Relaxed structures from a DFT study of cyclo[C(C(CH2)2)CH(O)CHC(CH2)CHCH] adsorbed on Ru(0001)

They can include metastable forms and reference structures, such as a clean host or a free molecule. Learned potentials proposed many of the starting structures, and made any amorphous part.

A slab (C10H10ORu100), relaxed in rev-vdW-DF2 with the first 50 atoms held:
121
Lattice="13.5531 0 0 -6.7765 11.7373 0 0 0 22.5" pbc="T T F"
Ru 0 1.565 6
Ru 2.711 1.565 6
Ru 5.421 1.565 6
Ru 8.132 1.565 6
Ru 10.842 1.565 6
Ru -1.355 3.912 6
Ru 1.355 3.912 6
Ru 4.066 3.912 6
Ru 6.777 3.912 6
Ru 9.487 3.912 6
Ru -2.711 6.26 6
Ru 0 6.26 6
Ru 2.711 6.26 6
Ru 5.421 6.26 6
Ru 8.132 6.26 6
Ru -4.066 8.607 6
Ru -1.355 8.607 6
Ru 1.355 8.607 6
Ru 4.066 8.607 6
Ru 6.776 8.607 6
Ru -5.421 10.955 6
Ru -2.711 10.955 6
Ru 0 10.955 6
Ru 2.711 10.955 6
Ru 5.421 10.955 6
Ru 1.355 0.782 8.138
Ru 4.066 0.782 8.138
Ru 6.777 0.782 8.138
Ru 9.487 0.782 8.138
Ru 12.198 0.782 8.138
Ru 0 3.13 8.138
Ru 2.711 3.13 8.138
Ru 5.421 3.13 8.138
Ru 8.132 3.13 8.138
Ru 10.843 3.13 8.138
Ru -1.355 5.477 8.138
Ru 1.355 5.477 8.138
Ru 4.066 5.477 8.138
Ru 6.777 5.477 8.138
Ru 9.487 5.477 8.138
Ru -2.711 7.825 8.138
Ru 0 7.825 8.138
Ru 2.711 7.825 8.138
Ru 5.421 7.825 8.138
Ru 8.132 7.825 8.138
Ru -4.066 10.172 8.138
Ru -1.355 10.172 8.138
Ru 1.355 10.172 8.138
Ru 4.066 10.172 8.138
Ru 6.777 10.172 8.138
Ru 2.732 1.575 10.246
Ru -0.005 1.569 10.254
Ru 5.419 1.563 10.274
Ru 8.127 1.565 10.277
Ru 10.827 1.579 10.25
Ru -1.36 3.912 10.273
Ru 1.361 3.915 10.276
Ru 4.073 3.917 10.279
Ru 6.773 3.915 10.283
Ru 9.49 3.914 10.278
Ru -2.711 6.258 10.281
Ru -0.003 6.263 10.272
Ru 2.707 6.266 10.279
Ru 5.416 6.264 10.281
Ru 8.129 6.258 10.287
Ru -4.064 8.612 10.28
Ru -1.353 8.61 10.272
Ru 1.355 8.605 10.273
Ru 4.061 8.605 10.276
Ru 6.778 8.601 10.267
Ru -5.423 10.94 10.271
Ru 5.423 10.947 10.279
Ru -2.713 10.958 10.264
Ru -0.001 10.951 10.274
Ru 2.708 10.952 10.281
Ru 1.352 0.788 12.324
Ru 6.798 0.779 12.332
Ru 9.441 0.769 12.325
Ru 12.167 0.763 12.33
Ru 5.434 3.143 12.338
Ru 8.112 3.131 12.334
Ru 2.743 3.174 12.331
Ru -1.351 5.519 12.333
Ru 1.365 5.508 12.331
Ru 4.064 5.484 12.343
Ru 6.769 5.476 12.343
Ru 9.478 5.495 12.336
Ru -2.694 7.798 12.335
Ru -0.003 7.826 12.346
Ru 2.703 7.82 12.346
Ru 5.417 7.801 12.333
Ru 8.137 7.787 12.334
Ru -1.326 10.151 12.325
Ru 1.352 10.171 12.345
Ru 4.035 10.156 12.33
Ru 4.085 0.794 12.379
Ru 0.006 3.146 12.353
Ru 10.826 3.125 12.402
Ru -4.048 10.144 12.38
Ru 6.753 10.175 12.381
O 6.648 10.336 14.349
C 1.286 0.623 14.447
C 1.237 2.068 14.385
C 3.846 0.702 14.526
C 12.3 0.701 14.482
C 12.293 2.147 14.5
C 0.017 2.838 14.496
C -4.178 11.68 14.496
H 2.161 2.633 14.594
C 11.056 2.908 14.562
C -4.077 10.238 14.563
H 4.691 0.131 14.931
H 11.387 0.234 14.875
H -4.956 9.686 14.899
C 6.77 11.642 14.879
H 3.814 1.709 14.952
H 10.196 2.369 14.977
H 0.071 3.826 14.963
H 11.158 3.92 14.974
H -3.128 9.869 14.966
H 6.796 11.522 15.988

A slab (C10H10ORu100), relaxed in rev-vdW-DF2 with the first 50 atoms held:
121
Lattice="13.5531 0 0 -6.7765 11.7373 0 0 0 22.5" pbc="T T F"
Ru 0 1.565 6
Ru 2.711 1.565 6
Ru 5.421 1.565 6
Ru 8.132 1.565 6
Ru 10.842 1.565 6
Ru -1.355 3.912 6
Ru 1.355 3.912 6
Ru 4.066 3.912 6
Ru 6.777 3.912 6
Ru 9.487 3.912 6
Ru -2.711 6.26 6
Ru 0 6.26 6
Ru 2.711 6.26 6
Ru 5.421 6.26 6
Ru 8.132 6.26 6
Ru -4.066 8.607 6
Ru -1.355 8.607 6
Ru 1.355 8.607 6
Ru 4.066 8.607 6
Ru 6.776 8.607 6
Ru -5.421 10.955 6
Ru -2.711 10.955 6
Ru 0 10.955 6
Ru 2.711 10.955 6
Ru 5.421 10.955 6
Ru 1.355 0.782 8.138
Ru 4.066 0.782 8.138
Ru 6.777 0.782 8.138
Ru 9.487 0.782 8.138
Ru 12.198 0.782 8.138
Ru 0 3.13 8.138
Ru 2.711 3.13 8.138
Ru 5.421 3.13 8.138
Ru 8.132 3.13 8.138
Ru 10.843 3.13 8.138
Ru -1.355 5.477 8.138
Ru 1.355 5.477 8.138
Ru 4.066 5.477 8.138
Ru 6.777 5.477 8.138
Ru 9.487 5.477 8.138
Ru -2.711 7.825 8.138
Ru 0 7.825 8.138
Ru 2.711 7.825 8.138
Ru 5.421 7.825 8.138
Ru 8.132 7.825 8.138
Ru -4.066 10.172 8.138
Ru -1.355 10.172 8.138
Ru 1.355 10.172 8.138
Ru 4.066 10.172 8.138
Ru 6.777 10.172 8.138
Ru 6.801 3.92 10.246
Ru 0.011 1.558 10.28
Ru 2.684 1.56 10.279
Ru 5.426 1.56 10.253
Ru 8.135 1.569 10.271
Ru 10.845 1.567 10.28
Ru -1.352 3.911 10.293
Ru 1.34 3.911 10.256
Ru 4.068 3.914 10.263
Ru 9.489 3.911 10.278
Ru -2.706 6.266 10.282
Ru 0.003 6.266 10.279
Ru 2.71 6.271 10.273
Ru 5.417 6.27 10.288
Ru 8.135 6.266 10.276
Ru -4.064 8.6 10.269
Ru -1.357 8.605 10.277
Ru 1.362 8.609 10.282
Ru 4.064 8.607 10.271
Ru 6.775 8.617 10.278
Ru -2.711 10.946 10.254
Ru -5.414 10.957 10.256
Ru 0.003 10.955 10.273
Ru 2.711 10.957 10.274
Ru 5.432 10.957 10.272
Ru 9.521 0.754 12.333
Ru 12.164 0.78 12.341
Ru -0.027 3.129 12.343
Ru 10.861 3.13 12.339
Ru 2.729 3.199 12.309
Ru 5.444 3.172 12.306
Ru -1.35 5.476 12.339
Ru 1.326 5.504 12.322
Ru 4.064 5.489 12.335
Ru 6.799 5.526 12.322
Ru 9.497 5.495 12.336
Ru -2.715 7.822 12.339
Ru -0.001 7.832 12.342
Ru 2.712 7.842 12.345
Ru 5.437 7.843 12.341
Ru 8.127 7.806 12.335
Ru -4.048 10.149 12.346
Ru -1.35 10.134 12.32
Ru 1.375 10.159 12.335
Ru 4.067 10.173 12.341
Ru 6.753 10.174 12.337
Ru 4.095 0.81 12.372
Ru 6.766 0.761 12.369
Ru 8.141 3.125 12.403
Ru 1.355 0.778 12.589
O 2.996 3.622 14.245
C -4.784 11.1 14.299
H -3.939 10.354 14.384
C 4.853 0.416 14.487
C 2.315 0.765 14.544
C 6.239 0.905 14.507
C 3.709 1.287 14.489
C 6.481 2.336 14.491
C 5.341 3.223 14.454
C 7.835 2.877 14.552
C 1.12 1.566 14.673
H 5.543 4.242 14.815
H -5.671 10.712 14.815
H -2.05 11.101 14.771
H 8.589 2.18 14.938
H 1.204 2.635 14.873
C 3.947 2.756 14.852
H 6.978 0.277 15.015
H 7.911 3.871 15.011
H 0.247 1.072 15.108
H 3.808 2.868 15.953
